Relaxed surfaces of Ag2AuAl (F-43m)

Miller indices refer to the conventional cell with roughly a = 6.4 Å. A slab's termination, or an adsorbate's site, needn't be the most stable one. Unless it was free, the lattice is the bulk crystal's, which may come from another functional.

A (110) slab (8 Ag, 4 Al and 4 Au atoms), relaxed in RPBE with the first 8 atoms held:
16
Lattice="4.6424 0 0 0 6.5654 0 0 0 21.3636" pbc="T T F"
Au 2.321 0 9.521
Al 0 1.641 9.521
Ag 2.321 3.283 9.521
Ag 0 4.924 9.521
Ag 0 0 11.842
Ag 2.321 1.641 11.842
Au 0 3.283 11.842
Al 2.321 4.924 11.842
Ag 2.321 1.631 7.085
Ag 0 6.446 7.079
Au 0 3.347 7.236
Al 2.321 4.828 7.259
Au 2.321 0.064 14.128
Al 0 1.545 14.104
Ag 2.321 3.164 14.284
Ag 0 4.914 14.279

A (110) slab (8 Ag, 4 Al and 4 Au atoms), relaxed in RPBE with the first 8 atoms held:
16
Lattice="4.6424 0 0 0 6.5654 0 0 0 21.3636" pbc="T T F"
Ag 2.321 1.631 5.835
Ag 0 6.446 5.829
Au 0 3.347 5.986
Al 2.321 4.828 6.009
Au 2.321 0 8.271
Al 0 1.641 8.271
Ag 2.321 3.283 8.271
Ag 0 4.924 8.271
Ag 2.321 1.67 10.542
Au 0 3.301 10.624
Ag 0 6.483 10.587
Al 2.321 4.767 10.901
Au 2.321 0.054 12.869
Al 0 1.493 12.856
Ag 0 4.867 13.087
Ag 2.321 3.036 13.169

A (110) slab with CO2H added as an adsorbate (16 Ag, 8 Al, 8 Au, 1 C, 1 H and 2 O atoms), relaxed in RPBE with the first 16 atoms held:
36
Lattice="4.6424 6.5654 0 -4.6424 6.5654 0 0 0 21.3636" pbc="T T F"
Ag 0 6.446 5.829
Ag -2.321 8.197 5.835
Ag 2.321 8.197 5.835
Ag 0 13.012 5.829
Au 0 3.347 5.986
Al -2.321 4.828 6.009
Al 2.321 4.828 6.009
Au 0 9.912 5.986
Al 0 1.641 8.271
Ag -2.321 3.283 8.271
Ag 2.321 3.283 8.271
Ag 0 4.924 8.271
Au -2.321 6.565 8.271
Au 2.321 6.565 8.271
Al 0 8.207 8.271
Ag 0 11.489 8.271
Al -2.388 4.975 10.436
Al 2.392 4.975 10.437
Au 0.003 3.037 10.541
Ag -1.683 8.287 10.483
Ag 1.684 8.286 10.482
Ag 0.003 0.17 10.592
Ag 0.001 5.969 11.097
Au 0.002 10.491 11.336
Ag -2.081 3.368 12.727
Ag 2.087 3.373 12.73
Au 2.282 6.838 12.843
Al 0.003 1.586 12.946
Au -2.272 6.847 12.851
Al 0.006 8.275 12.943
Ag 0 5.05 13.719
Ag 0.007 12.126 13.764
C 0.008 8.994 14.924
O 0.014 10.192 15.233
H -0.003 7.212 15.604
O 0.003 8.119 15.971

A (110) slab with CO2H added as an adsorbate (16 Ag, 8 Al, 8 Au, 1 C, 1 H and 2 O atoms), relaxed in RPBE with the first 16 atoms held:
36
Lattice="4.6424 6.5654 0 -4.6424 6.5654 0 0 0 21.3636" pbc="T T F"
Ag 0 6.446 5.829
Ag -2.321 8.197 5.835
Ag 2.321 8.197 5.835
Ag 0 13.012 5.829
Au 0 3.347 5.986
Al -2.321 4.828 6.009
Al 2.321 4.828 6.009
Au 0 9.912 5.986
Al 0 1.641 8.271
Ag -2.321 3.283 8.271
Ag 2.321 3.283 8.271
Ag 0 4.924 8.271
Au -2.321 6.565 8.271
Au 2.321 6.565 8.271
Al 0 8.207 8.271
Ag 0 11.489 8.271
Al 1.903 5.045 10.506
Ag -2.64 8.194 10.546
Ag 1.591 8.249 10.458
Al -2.811 4.877 10.629
Au -0.454 3.145 10.665
Ag 4.19 6.708 10.71
Ag -0.515 6.217 10.779
Au -0.503 10.152 10.761
Al -0.543 8.148 12.666
Ag 1.937 3.411 12.76
Au 1.648 6.646 12.826
Au -2.676 6.464 12.862
Al -0.896 1.707 13.017
Ag 1.567 9.822 13.037
Ag -0.533 4.602 13.228
Ag -0.585 11.74 13.204
O 0.073 1.44 14.65
C -3.524 7.271 14.642
H -2.216 6.527 15.769
O -3.01 7.086 15.869

A (110) slab with CO2H added as an adsorbate (16 Ag, 8 Al, 8 Au, 1 C, 1 H and 2 O atoms), relaxed in RPBE with the first 16 atoms held:
36
Lattice="4.6424 6.5654 0 -4.6424 6.5654 0 0 0 21.3636" pbc="T T F"
Ag 0 6.446 5.829
Ag -2.321 8.197 5.835
Ag 2.321 8.197 5.835
Ag 0 13.012 5.829
Au 0 3.347 5.986
Al -2.321 4.828 6.009
Al 2.321 4.828 6.009
Au 0 9.912 5.986
Al 0 1.641 8.271
Ag -2.321 3.283 8.271
Ag 2.321 3.283 8.271
Ag 0 4.924 8.271
Au -2.321 6.565 8.271
Au 2.321 6.565 8.271
Al 0 8.207 8.271
Ag 0 11.489 8.271
Al -2.275 4.988 10.428
Al 2.201 4.986 10.43
Ag -2.957 8.282 10.488
Ag 2.891 8.28 10.493
Au -0.038 9.583 10.521
Ag -0.037 6.703 10.606
Ag -0.037 12.507 11.104
Au -0.039 3.87 11.313
Ag -2.031 10.003 12.711
Ag 1.938 10.006 12.706
Al -0.053 1.663 12.936
Au -2.378 6.863 12.864
Au 2.277 6.856 12.857
Al -0.047 8.09 12.967
Ag -0.052 5.412 13.818
Ag -0.049 11.834 13.807
O -0.05 2.36 14.689
C -0.041 3.574 15.086
O -0.029 3.63 16.44
H -0.022 4.575 16.68

A (110) slab (16 Ag, 8 Al and 8 Au atoms), relaxed in RPBE with the first 16 atoms held:
32
Lattice="4.6424 6.5654 0 -4.6424 6.5654 0 0 0 21.3636" pbc="T T F"
Ag 0 6.446 5.829
Ag -2.321 8.197 5.835
Ag 2.321 8.197 5.835
Ag 0 13.012 5.829
Au 0 3.347 5.986
Al -2.321 4.828 6.009
Al 2.321 4.828 6.009
Au 0 9.912 5.986
Al 0 1.641 8.271
Ag -2.321 3.283 8.271
Ag 2.321 3.283 8.271
Ag 0 4.924 8.271
Au -2.321 6.565 8.271
Au 2.321 6.565 8.271
Al 0 8.207 8.271
Ag 0 11.489 8.271
Ag -1.909 8.23 10.527
Ag 2.935 8.289 10.467
Al -1.883 4.884 10.615
Ag -4.226 6.4 10.62
Ag 0.497 6.577 10.597
Au 0.455 9.808 10.625
Au 0.502 3.48 10.786
Al 2.792 4.805 11.04
Al 0.374 1.517 12.802
Au -2.006 6.496 12.798
Au 2.705 6.857 12.903
Al 0.353 8.144 12.876
Ag -1.902 3.313 12.977
Ag 0.191 11.381 13.116
Ag 0.482 5.09 13.205
Ag -2.01 9.497 13.213

A (110) slab with CO2H added as an adsorbate (16 Ag, 8 Al, 8 Au, 1 C, 1 H and 2 O atoms), relaxed in RPBE with the first 16 atoms held:
36
Lattice="4.6424 6.5654 0 -4.6424 6.5654 0 0 0 21.3636" pbc="T T F"
Ag 0 6.446 5.829
Ag -2.321 8.197 5.835
Ag 2.321 8.197 5.835
Ag 0 13.012 5.829
Au 0 3.347 5.986
Al -2.321 4.828 6.009
Al 2.321 4.828 6.009
Au 0 9.912 5.986
Al 0 1.641 8.271
Ag -2.321 3.283 8.271
Ag 2.321 3.283 8.271
Ag 0 4.924 8.271
Au -2.321 6.565 8.271
Au 2.321 6.565 8.271
Al 0 8.207 8.271
Ag 0 11.489 8.271
Ag 2.821 8.248 10.463
Au 0.453 3.329 10.634
Al -1.91 4.831 10.577
Ag 0.484 6.478 10.605
Ag -1.904 8.166 10.593
Au 0.404 9.82 10.551
Ag -4.283 6.43 10.696
Al 2.73 4.597 11.15
Au -1.957 6.32 12.812
Au 2.689 6.757 12.837
Al 0.37 8.138 12.779
Ag -1.88 3.201 12.926
Ag 0.511 4.904 13.068
Ag 0.166 11.171 13.109
Ag -2.109 9.257 13.293
Al 0.417 0.761 13.663
O 0.362 1.17 15.45
O 1.833 2.895 15.694
C 1.028 2.066 16.135
H 0.801 2.039 17.221

A (110) slab with CO2H added as an adsorbate (16 Ag, 8 Al, 8 Au, 1 C, 1 H and 2 O atoms), relaxed in RPBE with the first 16 atoms held:
36
Lattice="4.6424 6.5654 0 -4.6424 6.5654 0 0 0 21.3636" pbc="T T F"
Ag 0 6.446 5.829
Ag -2.321 8.197 5.835
Ag 2.321 8.197 5.835
Ag 0 13.012 5.829
Au 0 3.347 5.986
Al -2.321 4.828 6.009
Al 2.321 4.828 6.009
Au 0 9.912 5.986
Al 0 1.641 8.271
Ag -2.321 3.283 8.271
Ag 2.321 3.283 8.271
Ag 0 4.924 8.271
Au -2.321 6.565 8.271
Au 2.321 6.565 8.271
Al 0 8.207 8.271
Ag 0 11.489 8.271
Al -2.21 4.958 10.451
Al 2.266 4.95 10.453
Ag -2.948 8.31 10.474
Ag 2.985 8.313 10.473
Au 0.019 9.598 10.546
Ag 0.036 6.72 10.578
Ag 0.025 12.531 11.068
Au 0.025 3.924 11.462
Au -2.31 6.77 12.751
Au 2.374 6.782 12.761
Ag -2.059 9.892 12.756
Ag 2.107 9.903 12.756
Al 0.026 8.138 12.946
Al 0.03 1.652 12.952
Ag 0.021 11.591 13.7
Ag 0.034 5.593 13.849
O 0.035 1.866 14.775
O 0.037 3.99 15.627
C 0.035 2.756 15.728
H 0.036 2.3 16.741
